Relaxed structures: Fm-3m PbS(100) on Fm-3m K2PdCl6(100)

5 cells of PbS(100) on 2 of K2PdCl6(100), with [031] along [001]; the film is strained by +2.4% and +2.4% in the plane and −0.5% along its normal. The learned potential PET-MAD placed the film on the substrate, for up to three pairs of terminations. DFT then relaxed up to 6 Å on each side of the interface, with the rest of the substrate held and the rest of the film rigid, and the same atoms of each slab alone.

The interface (60 Cl, 20 K, 40 Pb, 10 Pd and 40 S atoms), relaxed in r2SCAN+rVV10:
170
Lattice="6.8025 6.8025 0 -6.8025 6.8025 0 0 0 60.48" pbc="T T F"
Cl -0.022 6.796 6.571
Cl 6.781 6.796 6.571
K -0.058 3.399 7.014
K -0.058 10.201 7.014
Cl 1.641 1.642 8.925
Cl -5.154 5.159 8.927
Cl 1.648 5.159 8.927
Pd 0.001 6.798 8.912
Cl 1.641 8.444 8.925
Pd 0.001 13.601 8.912
Cl -1.642 5.159 8.97
Cl 5.16 5.159 8.97
Cl -1.657 8.424 8.958
Cl 5.145 8.424 8.958
Cl -6.78 6.8 11.23
Cl 0.023 6.8 11.23
K 0.003 3.399 11.429
K -3.396 6.802 11.351
K 3.406 6.802 11.351
K 0.003 10.202 11.429
Cl 3.395 3.399 11.478
Cl 3.395 10.202 11.478
Cl -1.76 1.76 13.804
Cl 1.76 1.76 13.804
Pd -3.401 3.401 13.804
Pd 3.401 3.401 13.804
Cl -5.043 5.043 13.804
Cl -1.76 5.043 13.804
Cl 1.76 5.043 13.804
Cl 5.043 5.043 13.804
Cl -1.76 8.562 13.804
Cl 1.76 8.562 13.804
Cl -3.401 3.401 16.126
Cl 3.401 3.401 16.126
K 0 3.401 16.209
K -3.401 6.802 16.209
K 3.401 6.802 16.209
K 0 10.204 16.209
Cl 0 0 16.293
Cl 0 6.802 16.293
Pd 0 0 18.614
Cl -1.642 1.642 18.614
Cl 1.642 1.642 18.614
Cl -5.161 5.161 18.614
Cl -1.642 5.161 18.614
Cl 1.642 5.161 18.614
Cl 5.161 5.161 18.614
Pd 0 6.802 18.614
Cl -1.642 8.444 18.614
Cl 1.642 8.444 18.614
Cl 0 0 20.936
Cl 0 6.802 20.936
K 0 3.401 21.019
K -3.401 6.802 21.019
K 3.401 6.802 21.019
K 0 10.204 21.019
Cl -3.401 3.401 21.103
Cl 3.401 3.401 21.103
Cl -1.76 1.76 23.425
Cl 1.76 1.76 23.425
Pd -3.401 3.401 23.425
Pd 3.401 3.401 23.425
Cl -5.043 5.043 23.425
Cl -1.76 5.043 23.425
Cl 1.76 5.043 23.425
Cl 5.043 5.043 23.425
Cl -1.76 8.562 23.425
Cl 1.76 8.562 23.425
Cl 3.393 3.41 25.748
Cl 3.364 10.212 25.748
K 0.02 3.386 25.772
K -3.411 6.82 25.843
K 0.018 10.202 25.811
Cl 0.11 6.834 25.886
K 3.438 6.777 25.858
Cl -6.67 6.694 25.994
Cl -1.674 5.191 28.044
Cl 5.142 8.45 28.072
Cl -1.653 8.456 28.118
Pd -0.01 6.81 28.201
Pd -0.01 0.024 28.32
Cl 1.619 1.685 28.313
Cl 1.632 5.164 28.254
Cl 1.663 8.426 28.282
Cl -1.636 11.961 28.285
Cl -5.141 5.215 28.517
K -0.211 3.506 30.096
K -0.054 10.057 30.191
Cl -0.172 6.764 30.548
Cl 6.565 6.992 30.64
Pb 1.748 6.278 33.171
Pb -2.288 7.593 33.232
S 3.386 3.445 33.262
S -0.68 4.758 33.301
S 0.672 8.935 33.291
Pb 3.172 10.349 33.317
Pb -0.982 11.81 33.32
Pb 0.509 2.036 33.372
S -4.772 6.173 33.356
S 4.723 7.573 33.379
S 1.924 6.207 36.022
S -2.123 7.558 36.039
S 0.599 2.1 36.114
Pb 3.258 3.509 36.052
Pb -0.794 4.863 36.074
Pb -4.882 6.208 36.126
Pb 4.566 7.577 36.13
Pb 0.513 8.939 36.073
S 3.305 10.284 36.069
S -0.787 11.659 36.078
Pb 0.573 2.125 39.154
S 3.294 3.485 39.154
S -0.787 4.846 39.154
S -4.869 6.206 39.154
Pb 1.934 6.206 39.154
Pb -2.147 7.567 39.154
S 4.655 7.567 39.154
S 0.573 8.927 39.154
Pb 3.294 10.288 39.154
Pb -0.787 11.648 39.154
S 0.573 2.125 42.11
Pb 3.294 3.485 42.11
Pb -0.787 4.846 42.11
Pb -4.869 6.206 42.11
S 1.934 6.206 42.11
S -2.147 7.567 42.11
Pb 4.655 7.567 42.11
Pb 0.573 8.927 42.11
S 3.294 10.288 42.11
S -0.787 11.648 42.11
Pb 0.573 2.125 45.066
S 3.294 3.485 45.066
S -0.787 4.846 45.066
S -4.869 6.206 45.066
Pb 1.934 6.206 45.066
Pb -2.147 7.567 45.066
S 4.655 7.567 45.066
S 0.573 8.927 45.066
Pb 3.294 10.288 45.066
Pb -0.787 11.648 45.066
S 0.573 2.125 48.022
Pb 3.294 3.485 48.022
Pb -0.787 4.846 48.022
Pb -4.869 6.206 48.022
S 1.934 6.206 48.022
S -2.147 7.567 48.022
Pb 4.655 7.567 48.022
Pb 0.573 8.927 48.022
S 3.294 10.288 48.022
S -0.787 11.648 48.022
Pb 0.575 2.121 51.121
Pb 1.935 6.203 51.121
Pb -2.146 7.563 51.121
Pb 3.296 10.284 51.121
Pb -0.786 11.645 51.121
S 3.311 3.459 51.162
S -0.771 4.82 51.162
S -4.852 6.18 51.162
S 4.671 7.541 51.162
S 0.59 8.901 51.162
S 0.636 2.034 53.878
Pb 3.249 3.578 53.913
Pb -0.832 4.939 53.913
S 1.997 6.116 53.878
Pb -4.914 6.299 53.913
S -2.085 7.476 53.878
Pb 4.61 7.66 53.913
Pb 0.528 9.02 53.913
S 3.357 10.197 53.878
S -0.724 11.558 53.878

The strained slab of Fm-3m PbS(100) alone (40 Pb and 40 S atoms), relaxed in r2SCAN+rVV10:
80
Lattice="6.8025 6.8025 0 -6.8025 6.8025 0 0 0 34.56" pbc="T T F"
Pb 0.423 2.183 6.957
S 3.375 3.444 6.988
S -0.705 4.8 6.986
S -4.789 6.163 6.987
Pb 1.781 6.265 6.959
S 4.738 7.523 6.986
Pb -2.301 7.625 6.953
S 0.654 8.884 6.99
Pb 3.143 10.347 6.958
Pb -0.938 11.707 6.96
S 0.576 2.114 9.712
Pb 3.26 3.498 9.747
Pb -0.817 4.855 9.744
Pb -4.905 6.214 9.744
S 1.936 6.2 9.711
S -2.147 7.556 9.708
Pb 4.62 7.578 9.744
Pb 0.538 8.939 9.748
S 3.293 10.279 9.714
S -0.791 11.641 9.713
Pb 0.53 2.136 12.849
S 3.251 3.497 12.849
S -0.83 4.857 12.849
S -4.912 6.218 12.849
Pb 1.891 6.218 12.849
Pb -2.191 7.578 12.849
S 4.612 7.579 12.849
S 0.53 8.939 12.849
Pb 3.251 10.299 12.849
Pb -0.83 11.66 12.849
S 0.53 2.136 15.805
Pb 3.251 3.497 15.805
Pb -0.83 4.857 15.805
Pb -4.912 6.218 15.805
S 1.891 6.218 15.805
S -2.191 7.578 15.805
Pb 4.612 7.579 15.805
Pb 0.53 8.939 15.805
S 3.251 10.299 15.805
S -0.83 11.66 15.805
Pb 0.53 2.136 18.761
S 3.251 3.497 18.761
S -0.83 4.857 18.761
S -4.912 6.218 18.761
Pb 1.891 6.218 18.761
Pb -2.191 7.578 18.761
S 4.612 7.579 18.761
S 0.53 8.939 18.761
Pb 3.251 10.299 18.761
Pb -0.83 11.66 18.761
S 0.53 2.136 21.717
Pb 3.251 3.497 21.717
Pb -0.83 4.857 21.717
Pb -4.912 6.218 21.717
S 1.891 6.218 21.717
S -2.191 7.578 21.717
Pb 4.612 7.579 21.717
Pb 0.53 8.939 21.717
S 3.251 10.299 21.717
S -0.83 11.66 21.717
Pb 0.531 2.133 24.816
Pb 1.892 6.215 24.816
Pb -2.19 7.575 24.816
Pb 3.252 10.296 24.816
Pb -0.829 11.657 24.816
S 3.267 3.471 24.856
S -0.814 4.832 24.856
S -4.896 6.192 24.856
S 4.628 7.553 24.856
S 0.546 8.913 24.856
S 0.593 2.046 27.572
Pb 3.206 3.59 27.607
Pb -0.876 4.95 27.607
S 1.953 6.127 27.572
Pb -4.957 6.311 27.607
S -2.128 7.488 27.572
Pb 4.566 7.671 27.607
Pb 0.485 9.032 27.607
S 3.314 10.209 27.572
S -0.768 11.569 27.572
